Relaxed structures from a DFT study of these cases:
- an O vacancy near the interface of amorphous Al2O3 on bixbyite In2O3(001)
- an O vacancy with added F near the interface of amorphous Al2O3 on bixbyite In2O3(001)

They can include metastable forms and reference structures, such as a clean host or a free molecule. Learned potentials proposed many of the starting structures, and made any amorphous part.

A periodic cell (Al44In48O137, charge +2), relaxed in HSE06:
229
Lattice="10.1571 0 0 0 10.1571 0 0 0 26.5713" pbc="T T T"
O 6.481 4.016 0.159
O 1.974 4.506 0.279
O 3.894 9.492 0.36
In 2.702 7.79 0.961
In 7.893 2.702 1.118
In 0.107 4.964 1.088
In 0.234 9.85 1.079
In 5.313 0.58 1.248
In 2.733 2.797 1.248
In 7.636 7.771 1.155
In 5.379 5.442 1.275
O 9.332 1.254 2.099
O 1.218 6.443 2.142
O 6.336 9.106 2.134
O 4.217 4.053 2.241
O 4.029 6.803 2.335
O 1.736 9.18 2.416
O 8.763 4.143 2.481
O 6.817 6.357 2.529
O 9.097 8.68 2.477
O 3.688 1.351 2.551
O 6.52 1.743 2.626
O 1.398 3.641 2.691
In 7.845 0.139 3.317
In 2.675 5.257 3.307
In 0.503 7.772 3.64
In 9.999 2.685 3.67
In 5.54 7.777 3.658
In 4.939 2.691 3.756
In 2.685 0.169 3.982
In 7.816 5.236 4.049
O 1.369 1.713 4.832
O 6.462 3.697 4.821
O 9.131 6.817 4.796
O 4.031 8.742 4.756
O 8.766 1.284 4.863
O 3.68 4.155 4.912
O 1.756 6.37 4.875
O 6.811 9.206 4.851
O 6.339 6.454 5.232
O 1.278 9.123 5.203
O 4.119 1.352 5.277
O 9.227 4.044 5.253
In 0.177 0.511 6.197
In 2.706 2.722 6.205
In 7.799 2.708 6.199
In 5.24 4.916 6.218
In 0.185 5.596 6.19
In 2.697 7.794 6.19
In 7.775 7.791 6.182
In 5.25 9.98 6.182
O 6.358 1.374 7.172
O 1.29 4.068 7.199
O 4.12 6.452 7.203
O 9.205 9.136 7.152
O 6.816 4.129 7.543
O 8.763 6.378 7.538
O 3.666 9.22 7.54
O 1.734 1.306 7.581
O 9.133 1.743 7.629
O 1.37 6.831 7.629
O 6.434 8.769 7.613
O 4.04 3.681 7.677
In 7.777 0.183 8.35
In 2.703 5.267 8.399
In 0.512 2.728 8.725
In 5.592 2.709 8.73
In 4.883 7.816 8.712
In 9.987 7.807 8.697
In 7.806 5.242 9.041
In 2.695 0.187 9.078
O 6.431 6.816 9.795
O 6.816 1.283 9.927
O 4.042 1.754 9.949
O 9.143 3.686 9.865
O 1.345 8.783 9.867
O 8.747 9.235 9.889
O 1.731 4.175 9.967
O 3.643 6.41 9.98
O 1.271 1.404 10.346
O 6.39 4.052 10.278
O 9.236 6.459 10.295
O 4.105 9.169 10.306
In 7.796 2.715 11.238
In 5.254 5.59 11.179
In 7.77 7.796 11.167
In 0.114 10.03 11.227
In 5.239 0.528 11.256
In 2.691 2.746 11.288
In 0.172 4.93 11.264
In 2.693 7.858 11.28
O 4.144 4.094 12.17
O 6.314 9.109 12.181
O 9.179 1.389 12.37
O 1.247 6.478 12.414
O 6.857 6.305 12.506
O 6.417 1.782 12.633
O 8.758 4.154 12.598
O 9.073 8.797 12.583
O 1.687 9.252 12.597
O 1.381 3.705 12.723
O 4.034 6.946 12.739
O 3.599 1.35 12.89
In 7.679 0.103 13.387
In 2.744 5.323 13.423
In 5.718 7.588 13.731
In 4.938 2.799 13.778
In 9.959 2.829 13.821
In 0.353 7.835 13.785
In 2.269 0.362 14.15
In 7.902 5.307 14.136
O 3.783 4.205 14.815
O 8.837 7.067 14.819
O 6.774 8.949 14.878
O 0.913 1.632 15.122
O 6.702 3.54 15.061
O 8.559 1.04 15.187
O 6.131 6.091 15.215
O 0.975 9.202 15.23
O 5.669 1.283 15.256
O 9.297 4.167 15.312
O 2.3 6.359 15.372
Al 7.205 1.983 15.779
Al 7.893 8.092 15.941
Al 10.017 0.222 16.082
O 3.119 1 16.192
Al 6.051 4.702 16.262
Al 3.087 4.865 16.319
Al 4.721 0.518 16.413
O 1.565 3.902 16.419
Al 1.783 2.128 16.749
Al 10.132 4.7 16.741
Al 1.706 7.021 16.911
O 9.087 9.038 16.897
O 4.647 4.021 17.124
O 0.065 6.415 17.183
O 7.467 4.838 17.404
O 7.008 7.575 17.363
O 0.555 1.068 17.542
O 7.25 2.026 17.547
O 5.53 9.878 17.642
O 2.861 5.948 17.773
O 1.448 8.412 17.993
O 9.737 3.866 18.325
O 2.43 2.766 18.438
Al 7.971 3.413 18.45
Al 7.59 6.298 18.407
Al 9.819 8.165 18.352
Al 4.152 3.21 18.617
Al 5.84 8.239 18.642
Al 6.509 0.799 18.788
O 4.114 7.962 18.959
Al 0.741 0.713 19.293
O 4.951 1.755 19.33
Al 1.09 3.591 19.384
O 6.209 6.563 19.41
O 8.897 6.96 19.435
Al 2.574 8.682 19.363
Al 3.357 6.175 19.51
O 6.824 9.382 19.609
O 9.732 9.537 19.593
O 2.436 0.239 19.735
O 6.905 3.883 19.734
O 4.296 4.535 19.722
O 7.706 1.444 20.03
O 0.311 2.194 20.195
O 1.875 4.878 20.267
O 2.103 7.311 20.331
Al 5.964 5.31 20.64
Al 8.248 9.825 20.686
Al 3.937 0.995 20.791
Al 6.537 2.578 20.974
O 4.311 6.277 21.227
Al 8.594 6.784 21.27
O 3.121 2.464 21.518
Al 3.739 4.204 21.483
Al 9.328 2.272 21.633
O 5.557 1.236 21.727
O 7.345 5.669 21.732
Al 1.68 6.154 21.689
O 5.49 3.945 21.831
O 7.917 8.37 21.803
O 3.743 9.507 21.771
O 9.202 0.533 22.017
O 10.071 6.115 22.018
O 7.811 2.951 22.13
Al 4.01 7.729 22.227
O 0.191 3.408 22.534
O 2.533 4.668 22.701
O 1.509 0.981 22.945
Al 1.859 2.859 22.852
O 2.427 7.351 22.884
Al 6.976 4.236 23.133
Al 2.951 0.008 23.216
Al 0.032 0.079 23.423
Al 9.982 4.968 23.436
Al 6.967 8.31 23.362
Al 5.75 1.197 23.49
O 5.25 7.756 23.494
O 0.142 8.578 23.966
O 6.931 10.042 23.979
O 4.128 0.937 24.12
O 6.188 2.742 24.174
O 8.457 4.691 24.192
O 6.157 5.414 24.177
O 7.981 7.404 24.448
O 1.693 3.152 24.619
O 0.902 5.873 24.567
Al 1.787 7.713 24.57
O 2.523 9.365 24.667
O 9.518 1.073 24.782
Al 4.858 6.358 24.918
Al 2.359 4.874 25.178
O 4.139 4.596 25.304
Al 7.516 5.836 25.274
Al 7.953 0.37 25.385
Al 9.478 7.802 25.416
O 3.168 6.821 25.473
Al 0.497 2.265 25.595
Al 5.292 3.275 25.596
Al 3.249 0.489 25.766
O 6.055 6.733 26.303
O 0.911 8.088 26.333
O 8.644 9.174 26.323
O 4.238 2.015 26.439
O 1.612 1.179 26.545
O 6.964 1.186 26.522
O 9.61 3.238 26.568
O 8.82 6.367 26.552

A periodic cell (Al44In48O137, charge +1, net moment 1 μB), relaxed in HSE06:
229
Lattice="10.1571 0 0 0 10.1571 0 0 0 26.5713" pbc="T T T"
O 6.458 4.012 0.166
O 1.956 4.505 0.27
O 3.881 9.499 0.361
In 2.69 7.792 0.958
In 7.879 2.703 1.121
In 0.094 4.966 1.087
In 0.222 9.85 1.079
In 2.721 2.8 1.248
In 7.623 7.772 1.153
In 5.301 0.584 1.25
In 5.367 5.447 1.275
O 9.322 1.254 2.102
O 1.207 6.442 2.144
O 6.325 9.107 2.136
O 4.205 4.056 2.244
O 4.019 6.806 2.336
O 1.726 9.181 2.418
O 8.752 4.143 2.484
O 6.809 6.357 2.531
O 9.088 8.678 2.478
O 3.677 1.354 2.555
O 6.51 1.742 2.63
O 1.386 3.643 2.691
In 7.836 0.137 3.324
In 2.666 5.256 3.315
In 0.496 7.772 3.647
In 9.992 2.682 3.679
In 5.535 7.775 3.667
In 4.929 2.692 3.763
In 2.68 0.166 3.991
In 7.809 5.235 4.059
O 1.365 1.71 4.837
O 6.458 3.692 4.827
O 9.126 6.815 4.803
O 4.025 8.738 4.762
O 8.762 1.281 4.867
O 3.674 4.15 4.916
O 1.748 6.369 4.881
O 6.808 9.201 4.856
O 6.337 6.449 5.237
O 1.274 9.119 5.209
O 4.116 1.346 5.281
O 9.223 4.042 5.258
In 0.174 0.506 6.212
In 2.705 2.716 6.22
In 7.796 2.704 6.216
In 5.238 4.91 6.233
In 0.18 5.593 6.209
In 2.694 7.787 6.206
In 7.774 7.788 6.2
In 5.248 9.976 6.199
O 6.362 1.368 7.179
O 1.289 4.061 7.207
O 4.117 6.447 7.205
O 9.204 9.13 7.168
O 8.76 6.373 7.548
O 3.665 9.212 7.547
O 1.736 1.294 7.585
O 9.136 1.736 7.635
O 6.817 4.127 7.551
O 1.365 6.825 7.642
O 6.433 8.764 7.621
O 4.044 3.675 7.678
In 7.779 0.175 8.381
In 2.703 5.255 8.421
In 0.52 2.713 8.746
In 4.884 7.806 8.734
In 9.984 7.798 8.732
In 5.595 2.703 8.752
In 2.699 0.177 9.095
In 7.805 5.24 9.064
O 6.438 6.819 9.812
O 6.816 1.281 9.936
O 4.043 1.74 9.933
O 9.145 3.672 9.867
O 1.35 8.772 9.892
O 8.758 9.224 9.915
O 1.736 4.144 9.979
O 3.651 6.399 9.975
O 6.399 4.054 10.287
O 9.232 6.441 10.31
O 4.108 9.16 10.318
O 1.275 1.378 10.352
In 5.265 5.59 11.211
In 7.777 7.79 11.211
In 5.226 0.534 11.297
In 2.699 2.703 11.321
In 7.809 2.708 11.261
In 0.17 4.894 11.287
In 2.699 7.842 11.296
In 0.138 10.012 11.284
O 4.154 4.069 12.162
O 6.327 9.117 12.196
O 9.193 1.371 12.374
O 1.258 6.447 12.369
O 6.858 6.316 12.536
O 6.442 1.797 12.632
O 8.787 4.115 12.624
O 9.098 8.782 12.625
O 1.389 3.667 12.743
O 4.053 6.913 12.709
O 1.694 9.21 12.666
O 3.642 1.328 12.846
In 7.687 0.116 13.413
In 2.753 5.29 13.394
In 4.944 2.774 13.807
In 5.683 7.623 13.768
In 0.394 7.774 13.795
In 10.021 2.734 13.881
In 7.915 5.28 14.143
In 2.565 0.105 14.278
O 3.836 4.251 14.813
O 8.863 7.032 14.817
O 6.83 8.952 14.886
O 1.048 1.425 15.085
O 6.717 3.558 15.07
O 8.648 1.073 15.186
O 5.766 1.264 15.207
O 6.148 6.123 15.218
O 9.335 4.132 15.322
O 2.213 6.32 15.271
O 1.118 8.928 15.426
Al 7.257 1.996 15.779
Al 7.931 8.072 15.938
Al 10.128 0.162 16.086
Al 4.763 0.317 16.211
Al 6.025 4.725 16.245
O 3.292 1.178 16.336
Al 3.06 4.919 16.293
O 1.583 3.879 16.39
Al 0.022 4.742 16.725
Al 1.653 7.231 16.723
Al 1.85 2.117 16.754
O 9.109 9.043 16.887
O 4.626 4.09 17.126
O 0.074 6.471 17.157
O 7.453 4.863 17.388
O 7.031 7.593 17.362
O 0.596 1.069 17.533
O 7.281 2.047 17.546
O 5.559 9.885 17.596
O 2.822 6.082 17.672
O 1.429 8.466 18.03
O 9.744 3.915 18.313
Al 7.976 3.454 18.422
Al 7.579 6.308 18.403
Al 9.823 8.156 18.359
O 2.416 2.799 18.463
Al 4.145 3.209 18.576
Al 5.838 8.271 18.611
Al 6.497 0.817 18.748
O 4.116 7.991 18.962
Al 0.736 0.715 19.283
O 4.973 1.797 19.359
Al 1.074 3.604 19.376
Al 3.324 6.203 19.431
O 6.201 6.588 19.403
O 8.89 6.957 19.438
Al 2.576 8.709 19.361
O 6.802 9.404 19.604
O 9.711 9.549 19.594
O 6.914 3.907 19.721
O 4.273 4.561 19.676
O 2.433 0.264 19.757
O 7.693 1.449 20.037
O 0.285 2.202 20.176
O 1.863 4.903 20.249
O 2.104 7.334 20.326
Al 5.939 5.322 20.612
Al 8.225 9.841 20.671
Al 3.924 1.019 20.784
Al 6.498 2.583 20.939
O 4.287 6.274 21.216
Al 8.57 6.791 21.261
Al 3.702 4.242 21.44
O 3.098 2.487 21.51
Al 9.281 2.278 21.596
O 5.533 1.244 21.734
O 7.315 5.682 21.729
Al 1.666 6.174 21.666
O 5.457 3.956 21.8
O 7.897 8.38 21.798
O 3.734 9.513 21.776
O 9.181 0.543 22.017
O 10.055 6.129 22.009
O 7.771 2.959 22.114
Al 3.991 7.731 22.205
O 0.159 3.407 22.511
O 2.498 4.683 22.686
Al 1.834 2.87 22.828
O 1.498 0.988 22.948
O 2.411 7.361 22.88
Al 6.951 4.251 23.104
Al 2.942 0.013 23.214
Al 0.015 0.092 23.413
Al 9.971 4.972 23.416
Al 6.947 8.318 23.35
Al 5.735 1.209 23.485
O 5.23 7.755 23.486
O 0.127 8.591 23.966
O 6.911 10.047 23.981
O 4.116 0.941 24.127
O 6.17 2.752 24.172
O 8.442 4.703 24.174
O 6.139 5.414 24.177
O 7.963 7.417 24.444
O 1.662 3.165 24.602
O 0.879 5.884 24.564
Al 1.773 7.722 24.561
O 2.51 9.371 24.668
O 9.502 1.076 24.784
Al 4.841 6.366 24.907
Al 2.335 4.878 25.166
O 4.116 4.602 25.295
Al 7.505 5.844 25.256
Al 7.938 0.371 25.382
Al 9.464 7.807 25.409
O 3.152 6.83 25.473
Al 0.48 2.271 25.588
Al 5.273 3.286 25.588
Al 3.238 0.494 25.762
O 6.039 6.736 26.299
O 0.895 8.095 26.337
O 8.629 9.175 26.324
O 4.225 2.023 26.441
O 1.6 1.19 26.541
O 6.955 1.184 26.527
O 8.805 6.37 26.546
O 9.592 3.24 26.567

A periodic cell (Al44In48O137), relaxed in HSE06:
229
Lattice="10.1571 0 0 0 10.1571 0 0 0 26.5713" pbc="T T T"
O 1.549 1.083 0.007
O 6.487 3.967 0.179
O 1.917 4.478 0.176
O 3.848 9.43 0.342
In 2.648 7.721 0.916
In 0.081 4.93 1.02
In 7.859 2.658 1.145
In 7.588 7.713 1.144
In 0.198 9.787 1.081
In 2.704 2.795 1.192
In 5.307 5.394 1.207
In 5.257 0.528 1.253
O 9.302 1.204 2.105
O 1.183 6.392 2.123
O 6.302 9.062 2.133
O 4.185 4.009 2.232
O 3.989 6.759 2.304
O 1.711 9.121 2.413
O 3.652 1.321 2.54
O 8.76 4.113 2.477
O 6.766 6.296 2.507
O 9.064 8.622 2.471
O 6.489 1.691 2.636
O 1.382 3.605 2.654
In 7.825 0.095 3.322
In 2.65 5.215 3.296
In 0.493 7.729 3.636
In 5.52 7.721 3.649
In 4.917 2.66 3.749
In 9.996 2.652 3.662
In 2.674 0.13 3.973
In 7.806 5.204 4.037
O 4.028 8.704 4.743
O 1.371 1.688 4.826
O 6.458 3.659 4.817
O 9.127 6.781 4.794
O 6.808 9.161 4.849
O 8.767 1.249 4.86
O 3.674 4.124 4.903
O 1.75 6.338 4.868
O 9.232 4.015 5.246
O 6.346 6.42 5.227
O 1.279 9.09 5.2
O 4.12 1.313 5.27
In 0.186 0.485 6.205
In 2.718 2.69 6.214
In 7.81 2.678 6.206
In 5.25 4.881 6.223
In 0.19 5.563 6.205
In 2.707 7.761 6.195
In 7.787 7.761 6.196
In 5.264 9.954 6.189
O 6.383 1.344 7.172
O 1.309 4.04 7.207
O 4.137 6.429 7.194
O 9.223 9.107 7.16
O 6.847 4.111 7.544
O 8.786 6.355 7.541
O 3.687 9.188 7.53
O 1.757 1.269 7.572
O 9.16 1.72 7.628
O 1.388 6.803 7.635
O 6.457 8.748 7.614
O 4.071 3.66 7.661
In 7.807 0.159 8.386
In 2.732 5.237 8.423
In 0.55 2.688 8.75
In 4.914 7.79 8.729
In 10.022 7.787 8.732
In 5.635 2.696 8.751
In 2.745 0.168 9.085
In 7.843 5.223 9.066
O 6.483 6.811 9.798
O 6.866 1.283 9.937
O 4.083 1.735 9.887
O 9.187 3.657 9.874
O 1.399 8.759 9.893
O 8.815 9.22 9.909
O 1.774 4.124 9.98
O 3.694 6.388 9.967
O 1.323 1.363 10.338
O 6.446 4.045 10.29
O 9.28 6.419 10.297
O 4.156 9.156 10.302
In 5.321 5.594 11.214
In 7.838 7.784 11.201
In 5.264 0.548 11.298
In 2.748 2.688 11.323
In 7.873 2.705 11.283
In 0.215 4.873 11.305
In 2.753 7.842 11.299
In 0.218 9.999 11.308
O 4.196 4.09 12.158
O 6.397 9.126 12.158
O 1.311 6.439 12.338
O 9.289 1.368 12.39
O 6.929 6.311 12.52
O 6.52 1.8 12.641
O 9.174 8.76 12.611
O 3.724 1.349 12.746
O 8.857 4.098 12.658
O 4.116 6.931 12.704
O 1.778 9.195 12.706
O 1.443 3.654 12.767
In 7.773 0.129 13.388
In 2.797 5.301 13.39
In 5.765 7.649 13.737
In 4.976 2.784 13.786
In 0.454 7.742 13.808
In 10.118 2.712 13.969
In 7.971 5.269 14.167
In 2.777 10.109 14.337
O 3.899 4.32 14.826
O 8.912 7.021 14.839
O 6.932 8.98 14.819
O 6.744 3.592 15.055
O 8.721 1.143 15.178
O 5.746 1.327 15.22
O 1.225 1.43 15.215
O 6.193 6.163 15.184
O 2.157 6.363 15.225
O 9.392 4.143 15.38
O 1.088 8.884 15.464
Al 7.27 2.015 15.768
Al 7.966 8.099 15.916
Al 0.045 0.176 16.128
Al 5.991 4.762 16.2
Al 4.587 0.573 16.263
Al 3.091 5.024 16.298
O 1.619 3.989 16.468
Al 1.641 7.349 16.679
Al 0.041 4.804 16.799
Al 1.844 2.239 16.902
O 9.089 9.092 16.897
O 3.572 1.812 16.96
O 4.618 4.276 17.173
O 0.101 6.537 17.224
O 7.439 4.902 17.347
O 6.987 7.648 17.31
O 7.291 2.089 17.538
O 5.53 9.994 17.52
O 0.585 1.115 17.588
O 2.928 6.284 17.601
O 1.373 8.576 18.006
Al 9.777 8.168 18.349
Al 4.01 3.124 18.441
Al 7.947 3.517 18.408
O 9.709 4.006 18.403
Al 7.423 6.335 18.365
Al 5.795 8.415 18.465
O 2.228 2.924 18.645
Al 6.46 0.868 18.72
O 4.115 8.195 18.947
O 5.919 6.518 19.219
Al 0.675 0.751 19.333
Al 3.684 6.377 19.299
Al 2.517 8.76 19.319
O 4.958 1.839 19.416
O 8.724 6.989 19.413
O 6.782 9.413 19.529
Al 0.953 3.648 19.58
O 9.671 9.545 19.631
O 6.857 3.924 19.691
O 4.122 4.538 19.658
O 2.369 0.289 19.791
O 7.616 1.44 20.041
O 2.107 7.27 20.137
O 0.152 2.198 20.25
Al 5.825 5.265 20.553
O 1.739 4.76 20.695
Al 8.149 9.873 20.657
Al 3.882 1.023 20.786
Al 6.405 2.57 20.898
O 4.297 6.331 21.162
Al 8.425 6.828 21.226
O 3.021 2.424 21.534
Al 3.549 4.213 21.456
Al 1.492 6.348 21.491
Al 9.228 2.28 21.692
O 7.181 5.715 21.658
O 5.489 1.211 21.752
O 5.37 3.934 21.761
O 7.779 8.41 21.783
O 3.68 9.477 21.769
O 9.927 6.192 21.958
O 9.081 0.537 22.06
O 7.701 2.988 22.08
Al 3.959 7.714 22.202
O 0.154 3.391 22.603
O 2.326 7.309 22.776
O 1.425 0.918 22.939
Al 1.848 2.796 22.921
Al 6.842 4.25 23.056
O 2.764 4.441 23.076
Al 2.883 10.134 23.197
Al 10.107 0.042 23.412
Al 9.902 4.99 23.367
Al 6.868 8.323 23.351
Al 5.666 1.193 23.492
O 5.163 7.75 23.506
O 0.077 8.534 23.942
O 6.836 10.032 24.007
O 4.047 0.901 24.128
O 8.364 4.719 24.105
O 6.062 5.405 24.149
O 6.107 2.737 24.168
O 7.903 7.412 24.421
O 0.859 5.824 24.489
Al 1.72 7.638 24.511
O 2.464 9.297 24.635
O 1.66 2.97 24.691
O 9.446 1.005 24.802
Al 4.803 6.353 24.921
Al 2.377 4.733 25.007
Al 7.452 5.83 25.216
Al 7.877 0.326 25.397
O 3.119 6.8 25.392
Al 9.413 7.777 25.394
O 4.167 4.6 25.538
Al 0.427 2.169 25.627
Al 5.282 3.228 25.637
Al 3.185 0.422 25.751
O 6.028 6.723 26.285
O 0.85 8.032 26.313
O 8.581 9.13 26.329
O 4.199 1.955 26.44
O 6.905 1.155 26.537
O 8.771 6.329 26.503
O 9.548 3.177 26.565

A periodic cell (Al44FIn48O137, net moment 1 μB), relaxed in r2SCAN:
230
Lattice="10.1571 0 0 0 10.1571 0 0 0 26.5713" pbc="T T T"
O 6.505 4.054 0.096
O 1.964 4.517 0.259
O 3.887 9.476 0.331
In 2.681 7.776 0.95
In 7.88 2.704 1.108
In 0.092 4.966 1.083
In 7.612 7.762 1.142
In 0.217 9.839 1.061
In 5.295 0.577 1.243
In 2.712 2.794 1.235
In 5.358 5.442 1.259
O 9.319 1.252 2.074
O 1.209 6.448 2.127
O 6.316 9.104 2.122
O 4.212 4.036 2.216
O 4.015 6.799 2.324
O 1.729 9.177 2.396
O 3.669 1.343 2.533
O 8.743 4.142 2.468
O 6.804 6.346 2.515
O 9.084 8.668 2.455
O 6.512 1.751 2.607
O 1.374 3.647 2.67
In 7.833 0.13 3.316
In 2.667 5.254 3.311
In 0.489 7.769 3.644
In 9.984 2.679 3.674
In 5.526 7.767 3.665
In 4.927 2.683 3.757
In 2.672 0.16 3.983
In 7.801 5.23 4.054
O 4.01 8.732 4.748
O 1.359 1.709 4.819
O 6.453 3.684 4.817
O 9.115 6.814 4.788
O 6.799 9.197 4.844
O 8.752 1.273 4.856
O 3.666 4.146 4.897
O 1.74 6.363 4.871
O 9.219 4.034 5.247
O 6.326 6.444 5.227
O 1.259 9.115 5.197
O 4.108 1.341 5.267
In 0.165 0.5 6.212
In 2.694 2.711 6.215
In 7.787 2.699 6.217
In 5.229 4.905 6.232
In 0.171 5.587 6.208
In 2.684 7.784 6.206
In 7.766 7.782 6.198
In 5.238 9.971 6.198
O 6.346 1.365 7.176
O 1.276 4.053 7.201
O 4.111 6.444 7.199
O 9.198 9.122 7.167
O 6.807 4.124 7.549
O 8.748 6.363 7.541
O 3.654 9.212 7.541
O 1.727 1.285 7.577
O 9.123 1.732 7.633
O 1.358 6.822 7.641
O 6.426 8.753 7.617
O 4.03 3.665 7.671
In 7.766 0.168 8.384
In 2.694 5.249 8.424
In 0.508 2.707 8.748
In 4.878 7.799 8.737
In 9.974 7.792 8.736
In 5.578 2.698 8.758
In 2.689 0.171 9.096
In 7.792 5.237 9.067
O 6.431 6.816 9.821
O 6.803 1.268 9.945
O 4.029 1.738 9.947
O 9.131 3.665 9.87
O 1.341 8.764 9.896
O 8.74 9.222 9.926
O 1.73 4.139 9.985
O 3.643 6.385 9.979
O 6.382 4.048 10.297
O 9.22 6.441 10.315
O 4.104 9.151 10.32
O 1.261 1.374 10.359
In 5.256 5.589 11.23
In 7.762 7.786 11.227
In 5.216 0.523 11.305
In 2.684 2.696 11.33
In 7.795 2.7 11.263
In 0.159 4.895 11.285
In 2.693 7.831 11.297
In 0.124 10.003 11.284
O 4.149 4.048 12.179
O 6.3 9.106 12.225
O 9.188 1.369 12.39
O 1.246 6.446 12.365
O 6.431 1.793 12.65
O 8.762 4.122 12.63
O 6.847 6.322 12.564
O 9.096 8.767 12.642
O 4.046 6.905 12.72
O 1.695 9.207 12.677
O 1.377 3.662 12.76
O 3.623 1.304 12.892
In 7.687 0.111 13.419
In 2.742 5.287 13.386
In 4.935 2.769 13.827
In 5.655 7.648 13.812
In 0.399 7.761 13.816
In 9.971 2.769 13.884
In 7.898 5.3 14.151
In 2.423 0.209 14.256
O 3.819 4.261 14.826
O 8.884 7.02 14.875
O 6.883 8.959 14.899
O 0.978 1.502 15.126
O 6.712 3.553 15.086
F 4.139 9.049 15.127
O 8.622 1.076 15.219
O 5.73 1.249 15.231
O 6.12 6.13 15.247
O 9.328 4.173 15.343
O 2.169 6.336 15.272
O 1.09 8.998 15.426
Al 7.215 1.978 15.788
Al 7.949 8.085 15.959
Al 10.081 0.193 16.113
Al 4.735 0.209 16.171
O 3.238 1.103 16.237
Al 6.025 4.723 16.255
Al 3.057 4.933 16.295
O 1.588 3.896 16.43
Al 1.855 2.113 16.748
Al 0.028 4.767 16.739
Al 1.671 7.258 16.729
O 9.105 9.054 16.935
O 4.627 4.079 17.131
O 0.097 6.496 17.206
O 7.456 4.866 17.396
O 7.026 7.597 17.368
O 0.588 1.084 17.555
O 7.273 2.046 17.555
O 5.536 9.887 17.61
O 2.848 6.106 17.667
O 1.449 8.496 18.03
O 9.746 3.921 18.324
Al 7.981 3.453 18.42
Al 7.574 6.311 18.406
Al 9.843 8.138 18.372
O 2.436 2.773 18.465
Al 4.159 3.204 18.579
Al 5.834 8.275 18.608
Al 6.497 0.806 18.737
O 4.119 7.994 18.989
Al 0.738 0.706 19.292
O 4.987 1.798 19.371
Al 1.082 3.59 19.367
Al 3.337 6.21 19.429
O 6.191 6.583 19.405
O 8.885 6.949 19.45
Al 2.578 8.714 19.375
O 6.806 9.396 19.607
O 9.727 9.53 19.619
O 6.909 3.9 19.719
O 4.273 4.559 19.676
O 2.44 0.27 19.765
O 7.703 1.44 20.032
O 0.295 2.195 20.184
O 1.863 4.887 20.252
O 2.083 7.323 20.313
Al 5.938 5.311 20.608
Al 8.225 9.831 20.674
Al 3.929 1.01 20.78
Al 6.496 2.566 20.928
O 4.283 6.268 21.22
Al 8.565 6.782 21.264
Al 3.7 4.236 21.442
O 3.102 2.479 21.511
Al 9.278 2.271 21.591
O 5.54 1.222 21.731
O 7.309 5.671 21.73
Al 1.654 6.165 21.659
O 5.452 3.942 21.797
O 7.893 8.369 21.801
O 3.733 9.498 21.765
O 9.168 0.538 22.019
O 10.045 6.113 22.009
O 7.768 2.952 22.104
Al 3.989 7.724 22.207
O 0.157 3.396 22.516
O 2.499 4.68 22.691
Al 1.835 2.858 22.825
O 1.491 0.974 22.929
O 2.398 7.358 22.867
Al 6.941 4.235 23.096
Al 2.932 10.156 23.201
Al 0.009 0.077 23.404
Al 9.95 4.957 23.419
Al 6.947 8.293 23.354
Al 5.736 1.186 23.482
O 5.221 7.752 23.49
O 0.108 8.571 23.945
O 6.911 10.026 23.976
O 4.111 0.925 24.111
O 6.167 2.736 24.155
O 8.426 4.665 24.176
O 6.124 5.404 24.156
O 7.953 7.365 24.433
O 1.677 3.148 24.598
O 0.86 5.871 24.557
Al 1.756 7.712 24.551
O 2.493 9.362 24.655
O 9.502 1.066 24.775
Al 4.834 6.362 24.893
Al 2.337 4.876 25.152
O 4.117 4.588 25.293
Al 7.481 5.786 25.28
Al 7.936 0.363 25.375
O 3.139 6.813 25.44
Al 9.448 7.772 25.393
Al 0.482 2.259 25.577
Al 5.28 3.278 25.575
Al 3.237 0.483 25.749
O 6.023 6.741 26.282
O 0.883 8.071 26.31
O 8.616 9.155 26.297
O 4.232 2.017 26.422
O 1.605 1.176 26.521
O 6.945 1.194 26.5
O 9.598 3.239 26.544
O 8.796 6.344 26.54
